Relaxed structures from a DFT study of C on B's site in BN (P63/mmc); at the measured lattice

They can include metastable forms, forms that only their symmetry keeps from distorting, and reference structures, such as a clean host or a free molecule. Many lattices were held, and may come from another functional. Learned potentials proposed many of the starting structures, and made any amorphous part.

A supercell with the defect (83 B, 1 C and 84 N atoms, charge +1), relaxed in r2SCAN:
168
Lattice="-8.764 6.5056 -6.661 -8.764 6.5056 6.661 8.764 6.5056 -6.661" pbc="T T T"
N 0.069 11.62 -11.654
B -1.242 12.327 -11.655
N -1.246 13.752 -11.654
B -6.259 9.39 -8.331
B -3.755 9.388 -8.328
B -1.252 9.387 -8.324
B 1.253 9.387 -8.321
B 3.758 9.388 -8.324
N -5.007 10.111 -8.328
N -2.503 10.111 -8.327
N 0.001 10.111 -8.328
N 2.505 10.111 -8.328
B -5.007 11.557 -8.329
B -2.504 11.556 -8.325
B 0 11.556 -8.319
N -6.259 12.28 -8.329
N -3.755 12.28 -8.328
N -1.251 12.279 -8.329
B -6.259 13.725 -8.331
B -3.755 13.725 -8.327
B -1.252 13.726 -8.323
N -5.007 14.448 -8.328
N -2.503 14.448 -8.327
B -5.006 15.893 -8.33
N -6.259 16.617 -8.326
N -6.32 5.114 -4.994
N -3.779 5.085 -4.996
N -1.258 5.084 -4.997
N 1.256 5.085 -4.998
N 3.771 5.084 -4.996
N 6.292 5.085 -4.995
C -7.507 5.8 -4.993
B -5.009 5.822 -4.994
B -2.508 5.807 -4.996
B 0.001 5.807 -4.998
B 2.511 5.807 -4.997
B 5.021 5.807 -4.995
N -7.507 7.172 -4.993
N -5.004 7.247 -4.994
N -2.503 7.25 -4.996
N 5.016 7.25 -4.996
N 0.003 7.252 -4.998
N 2.51 7.252 -4.997
B -8.774 7.955 -4.993
B -6.241 7.955 -4.993
B -3.741 7.978 -4.995
B -1.246 7.976 -4.997
B 1.257 7.976 -4.998
B 3.759 7.976 -4.997
B 6.254 7.978 -4.995
N -8.751 9.389 -4.994
N -6.264 9.389 -4.994
N -3.753 9.415 -4.996
N -1.249 9.42 -4.997
N 1.257 9.421 -4.998
N 3.762 9.421 -4.997
B -10.01 10.13 -4.995
B -7.507 10.127 -4.994
B -5.005 10.129 -4.995
B -2.498 10.145 -4.997
B 0.004 10.145 -4.998
B 2.508 10.146 -4.998
N -10.007 11.575 -4.996
N -7.508 11.57 -4.995
N -5.009 11.574 -4.996
N -2.504 11.589 -4.997
N 0.003 11.591 -4.998
B -8.759 12.297 -4.995
B -6.257 12.297 -4.996
B -3.757 12.308 -4.996
B -1.25 12.314 -4.997
N -8.757 13.748 -4.995
N -6.258 13.748 -4.996
N -3.762 13.758 -4.997
N -1.253 13.76 -4.998
B -10.003 14.478 -4.995
B -7.507 14.458 -4.995
B -5.012 14.478 -4.996
B -2.506 14.481 -4.997
N -9.991 15.939 -4.995
N -7.508 15.918 -4.994
N -5.024 15.939 -4.995
B -8.739 16.636 -4.994
B -6.277 16.636 -4.994
B -2.502 2.883 -1.666
B 0.001 2.884 -1.669
N -3.754 3.606 -1.666
N -1.25 3.606 -1.666
N 1.253 3.606 -1.667
B -6.259 5.05 -1.657
B -3.753 5.051 -1.664
B -1.251 5.052 -1.668
B 1.253 5.052 -1.669
N -7.511 5.774 -1.667
N -5.007 5.774 -1.668
N -2.503 5.774 -1.667
N 0.001 5.775 -1.668
B -7.511 7.221 -1.657
B -5.006 7.22 -1.662
B -2.503 7.219 -1.666
B 0.001 7.219 -1.669
N -8.763 7.942 -1.667
N -6.259 7.943 -1.667
N -3.755 7.943 -1.666
N -1.251 7.943 -1.667
N 1.253 7.943 -1.668
B -11.266 9.388 -1.665
B -8.763 9.389 -1.663
B -6.26 9.39 -1.662
B -3.756 9.388 -1.665
B -1.252 9.387 -1.669
B 1.253 9.387 -1.671
N -12.518 10.111 -1.666
N -10.014 10.111 -1.666
N -7.511 10.112 -1.665
N -5.007 10.111 -1.665
N -2.503 10.111 -1.665
N 0.001 10.111 -1.665
B -15.023 11.556 -1.674
B -12.517 11.556 -1.668
B -10.015 11.557 -1.664
B -7.511 11.558 -1.663
B -5.008 11.557 -1.664
B -2.504 11.556 -1.667
B 0 11.556 -1.673
N -13.771 12.28 -1.664
N -11.267 12.28 -1.665
N -8.763 12.28 -1.665
N -6.259 12.28 -1.664
N -3.755 12.28 -1.664
N -1.251 12.28 -1.663
B -13.77 13.726 -1.67
B -11.267 13.725 -1.666
B -8.763 13.725 -1.663
B -6.259 13.725 -1.663
B -3.755 13.725 -1.665
B -1.252 13.726 -1.669
N -15.023 14.448 -1.664
N -12.519 14.448 -1.666
N -10.015 14.448 -1.665
N -7.511 14.448 -1.664
N -5.007 14.449 -1.665
N -2.503 14.448 -1.665
N -2.497 2.91 1.666
B -3.752 3.639 1.665
N -6.254 5.086 1.664
N -3.747 5.084 1.664
B -7.508 5.809 1.663
B -5.001 5.809 1.664
B -2.494 5.802 1.665
N -7.508 7.255 1.663
N -4.998 7.255 1.664
N -2.489 7.253 1.665
B -8.762 7.977 1.663
B -6.254 7.978 1.664
B -3.745 7.975 1.665
N -11.276 9.424 1.664
N -8.764 9.423 1.663
N -6.251 9.423 1.664
N -3.739 9.424 1.665
B -12.525 10.144 1.665
B -10.017 10.144 1.664
B -7.508 10.145 1.663
B -4.998 10.145 1.664
B -2.49 10.143 1.666
N -7.511 5.774 4.997
B -7.511 7.221 4.987
N -8.763 7.942 4.997

A supercell with the defect (84 B, 1 C and 83 N atoms, charge -1), relaxed in r2SCAN:
168
Lattice="-8.764 6.5056 -6.661 -8.764 6.5056 6.661 8.764 6.5056 -6.661" pbc="T T T"
C 0.004 11.594 -11.659
B -1.263 12.325 -11.658
N -1.266 13.791 -11.657
B 0.001 11.551 -8.352
B -6.259 9.382 -8.325
B -3.753 9.384 -8.33
B -1.249 9.384 -8.334
B 1.251 9.384 -8.334
B 3.755 9.384 -8.33
N -5.007 10.106 -8.327
N -2.503 10.106 -8.329
N 0.001 10.105 -8.325
N 2.505 10.106 -8.329
B -5.006 11.551 -8.328
B -2.5 11.552 -8.333
N -6.259 12.274 -8.326
N -3.755 12.275 -8.327
N -1.252 12.275 -8.323
B -6.26 13.72 -8.324
B -3.755 13.72 -8.329
B -1.251 13.717 -8.334
N -5.008 14.443 -8.325
N -2.504 14.443 -8.328
B -5.009 15.889 -8.324
N -6.259 16.611 -8.324
N -6.22 5.089 -4.997
N -3.735 5.085 -4.996
N -1.243 5.085 -4.996
N 1.251 5.085 -4.996
N 3.743 5.085 -4.996
N 6.229 5.089 -4.996
B -7.492 5.82 -4.997
B -4.991 5.808 -4.996
B -2.493 5.809 -4.996
B 0.004 5.809 -4.996
B 2.501 5.809 -4.996
B 5 5.808 -4.996
N -7.489 7.286 -4.997
N -4.992 7.261 -4.996
N -2.494 7.256 -4.996
N 0.004 7.255 -4.996
N 2.502 7.256 -4.996
N 5 7.261 -4.996
B -8.76 7.978 -4.996
B -6.251 7.99 -4.996
B -3.749 7.979 -4.996
B -1.246 7.978 -4.996
B 1.255 7.978 -4.996
B 3.757 7.979 -4.996
B 6.26 7.99 -4.996
N -8.76 9.434 -4.996
N -6.247 9.438 -4.996
N -3.745 9.426 -4.995
N -1.246 9.423 -4.996
N 1.254 9.424 -4.996
N 3.754 9.426 -4.996
B -2.497 10.147 -4.996
B 0.004 10.146 -4.996
B 2.505 10.147 -4.996
B -10.013 10.151 -4.996
B -7.507 10.151 -4.996
B -4.998 10.151 -4.996
N -10.015 11.595 -4.996
N -7.505 11.595 -4.996
N -4.995 11.594 -4.996
N -2.495 11.592 -4.996
N 0.004 11.591 -4.996
B -8.76 12.318 -4.996
B -6.25 12.314 -4.996
B -3.746 12.316 -4.996
B -1.245 12.314 -4.996
N -8.76 13.754 -4.996
N -6.244 13.751 -4.996
N -3.744 13.759 -4.996
N -1.245 13.759 -4.996
B -10.021 14.478 -4.996
B -7.499 14.478 -4.996
B -4.998 14.484 -4.996
B -2.495 14.482 -4.996
N -10.029 15.902 -4.996
N -7.491 15.902 -4.996
N -4.993 15.926 -4.996
B -8.76 16.637 -4.997
B -6.256 16.654 -4.996
B -2.503 2.876 -1.663
B 0.001 2.875 -1.661
N -3.755 3.6 -1.666
N -1.251 3.6 -1.664
N 1.253 3.6 -1.664
B -6.262 5.047 -1.672
B -3.756 5.046 -1.666
B -1.251 5.045 -1.663
B 1.253 5.045 -1.663
N -7.51 5.769 -1.662
N -5.007 5.769 -1.666
N -2.503 5.769 -1.664
N 0.001 5.768 -1.664
B -7.511 7.211 -1.673
B -5.007 7.214 -1.667
B -2.502 7.215 -1.662
B 0.001 7.215 -1.661
N -8.763 7.937 -1.668
N -6.258 7.937 -1.666
N -3.754 7.937 -1.664
N -1.251 7.937 -1.663
N 1.253 7.937 -1.664
B -11.267 9.382 -1.668
B -8.763 9.38 -1.671
B -6.259 9.382 -1.668
B -3.753 9.384 -1.662
B -1.249 9.384 -1.658
B 1.251 9.384 -1.658
N -12.519 10.106 -1.666
N -10.015 10.105 -1.667
N -7.511 10.105 -1.667
N -5.007 10.106 -1.665
N -2.503 10.106 -1.663
N 0.001 10.105 -1.667
B -15.026 11.552 -1.66
B -12.52 11.551 -1.665
B -10.015 11.551 -1.668
B -7.511 11.551 -1.668
B -5.006 11.551 -1.665
B -2.5 11.552 -1.659
N -13.771 12.275 -1.666
N -11.267 12.274 -1.667
N -8.763 12.274 -1.667
N -6.259 12.274 -1.666
N -3.755 12.275 -1.665
N -1.252 12.275 -1.67
B -13.771 13.72 -1.665
B -11.266 13.72 -1.669
B -8.763 13.72 -1.67
B -6.26 13.72 -1.668
B -3.755 13.72 -1.664
B -1.251 13.717 -1.659
N -15.022 14.443 -1.666
N -12.518 14.443 -1.667
N -10.015 14.442 -1.668
N -7.511 14.442 -1.667
N -5.008 14.443 -1.667
N -2.504 14.443 -1.665
B 0.001 11.551 -1.64
N -2.509 2.932 1.666
B -3.758 3.646 1.665
N -6.26 5.086 1.665
N -3.76 5.088 1.665
B -7.51 5.808 1.665
B -5.009 5.811 1.665
B -2.506 5.808 1.666
N -2.512 7.246 1.666
N -7.511 7.253 1.665
N -5.012 7.254 1.665
B -8.76 7.976 1.665
B -6.261 7.977 1.665
B -3.758 7.978 1.665
N -11.257 9.421 1.665
N -8.76 9.421 1.665
N -6.263 9.421 1.665
N -3.763 9.42 1.665
B -12.511 10.145 1.665
B -10.01 10.145 1.665
B -7.51 10.145 1.665
B -5.009 10.145 1.665
B -2.5 10.149 1.665
N -7.51 5.769 4.991
B -7.511 7.211 5.001
N -8.763 7.937 4.997
